Relaxed crystal structures

VTcI6 (P42/m), relaxed in r2SCAN+rVV10:
{"group": "P4_2/m", "cell": {"a": 6.736, "c": 13.081}, "sites": [["Tc", "2a", 0, 0, 0], ["V", "2d", 0.5, 0, 0], ["I", "4j", 0.2431, 0.3226, 0], ["I", "8k", 0.2456, 0.8365, 0.1448]]}

CrTcI6 (P42/m), relaxed in r2SCAN+rVV10:
{"group": "P4_2/m", "cell": {"a": 6.726, "c": 12.713}, "sites": [["Tc", "2a", 0, 0, 0], ["Cr", "2d", 0.5, 0, 0], ["I", "4j", 0.2434, 0.3195, 0], ["I", "8k", 0.2553, 0.8388, 0.1479]]}

VTcI6 (P42/m), relaxed in r2SCAN+rVV10:
{"group": "P4_2/m", "cell": {"a": 6.746, "c": 12.576}, "sites": [["V", "2a", 0, 0, 0], ["Tc", "2d", 0.5, 0, 0], ["I", "4j", 0.2549, 0.3217, 0], ["I", "8k", 0.2601, 0.8355, 0.1514]]}

CrTcI7 (P42/m), relaxed in r2SCAN+rVV10:
{"group": "P4_2/m", "cell": {"a": 6.756, "c": 15.629}, "sites": [["Tc", "2a", 0, 0, 0], ["Cr", "2d", 0.5, 0, 0], ["I", "4j", 0.2508, 0.3202, 0], ["I", "8k", 0.2489, 0.847, 0.1216], ["I", "2f", 0.5, 0.5, 0.25]]}

FeTcI6 (Pm), relaxed in r2SCAN+rVV10:
{"group": "Pm", "cell": {"a": 6.689, "b": 13.082, "c": 6.69, "beta": 90.06}, "sites": [["Fe", "1a", 0, 0, 0], ["Fe", "1b", 0.4723, 0.5, 0.4613], ["Tc", "1a", 0.0002, 0, 0.4464], ["Tc", "1b", 0.0257, 0.5, 0.4616], ["I", "1a", 0.3363, 0, 0.2162], ["I", "1a", 0.6852, 0, 0.7031], ["I", "1b", 0.2568, 0.5, 0.7969], ["I", "1b", 0.7683, 0.5, 0.1459], ["I", "2c", 0.1616, 0.1406, 0.7066], ["I", "2c", 0.2589, 0.3491, 0.2933], ["I", "2c", 0.7663, 0.3594, 0.6222], ["I", "2c", 0.8331, 0.151, 0.2131]]}

NiTcI6 (P42/m), relaxed in r2SCAN+rVV10:
{"group": "P4_2/m", "cell": {"a": 6.717, "c": 12.733}, "sites": [["Tc", "2a", 0, 0, 0], ["Ni", "2d", 0.5, 0, 0], ["I", "4j", 0.2475, 0.3198, 0], ["I", "8k", 0.2522, 0.8388, 0.1464]]}

VTcI6 (Fdd2), relaxed in r2SCAN+rVV10:
{"group": "Fdd2", "cell": {"a": 9.599, "b": 9.479, "c": 25.429}, "sites": [["Tc", "8a", 0, 0, 0], ["V", "8a", 0, 0, 0.2485], ["I", "16b", 0.281, 0.0407, -0.0005], ["I", "16b", 0.0446, 0.7929, 0.0743], ["I", "16b", 0.0363, 0.7973, 0.9251]]}

VTcI6 (Cc), relaxed in r2SCAN+rVV10:
{"group": "Cc", "cell": {"a": 9.572, "b": 9.448, "c": 13.568, "beta": 110.12}, "sites": [["Tc", "4a", 0.993, 0.1333, 0], ["V", "4a", 0.7584, 0.3673, 0.9972], ["I", "4a", 0.715, 0.0819, 0.9993], ["I", "4a", 0.2777, 0.1638, 0.9984], ["I", "4a", 0.0309, 0.3348, 0.152], ["I", "4a", 0.1169, 0.92, 0.1449], ["I", "4a", 0.8899, 0.33, 0.8468], ["I", "4a", 0.9668, 0.9244, 0.8536]]}

VTcI6 (R3), relaxed in r2SCAN+rVV10:
{"group": "R3", "cell": {"a": 6.926, "c": 19.93}, "sites": [["Tc", "3a", 0, 0, 0.3333], ["V", "3a", 0, 0, 0.666], ["I", "9b", 0.3454, 0.9939, 0.08], ["I", "9b", 0.6499, 0.9915, 0.9198]]}

VTcI6 (Pmn21), relaxed in r2SCAN+rVV10:
{"group": "Pmn2_1", "cell": {"a": 12.222, "b": 7.066, "c": 6.484}, "sites": [["Tc", "2a", 0, 0.2542, 0.01], ["V", "2a", 0, 0.2539, 0.4722], ["I", "2a", 0, 0.5761, 0.2376], ["I", "4b", 0.1615, 0.093, 0.2369], ["I", "2a", 0, 0.9461, 0.7482], ["I", "4b", 0.1541, 0.4082, 0.7487]]}

VTcI6 (P21/m), relaxed in r2SCAN+rVV10:
{"group": "P2_1/m", "cell": {"a": 7.069, "b": 12.228, "c": 6.488, "beta": 90.05}, "sites": [["Tc", "2e", 0.2539, 0.25, 0.0178], ["V", "2e", 0.254, 0.25, 0.4799], ["I", "2e", 0.5758, 0.25, 0.2455], ["I", "4f", 0.093, 0.4113, 0.245], ["I", "2e", 0.9462, 0.25, 0.7557], ["I", "4f", 0.4077, 0.4039, 0.7562]]}
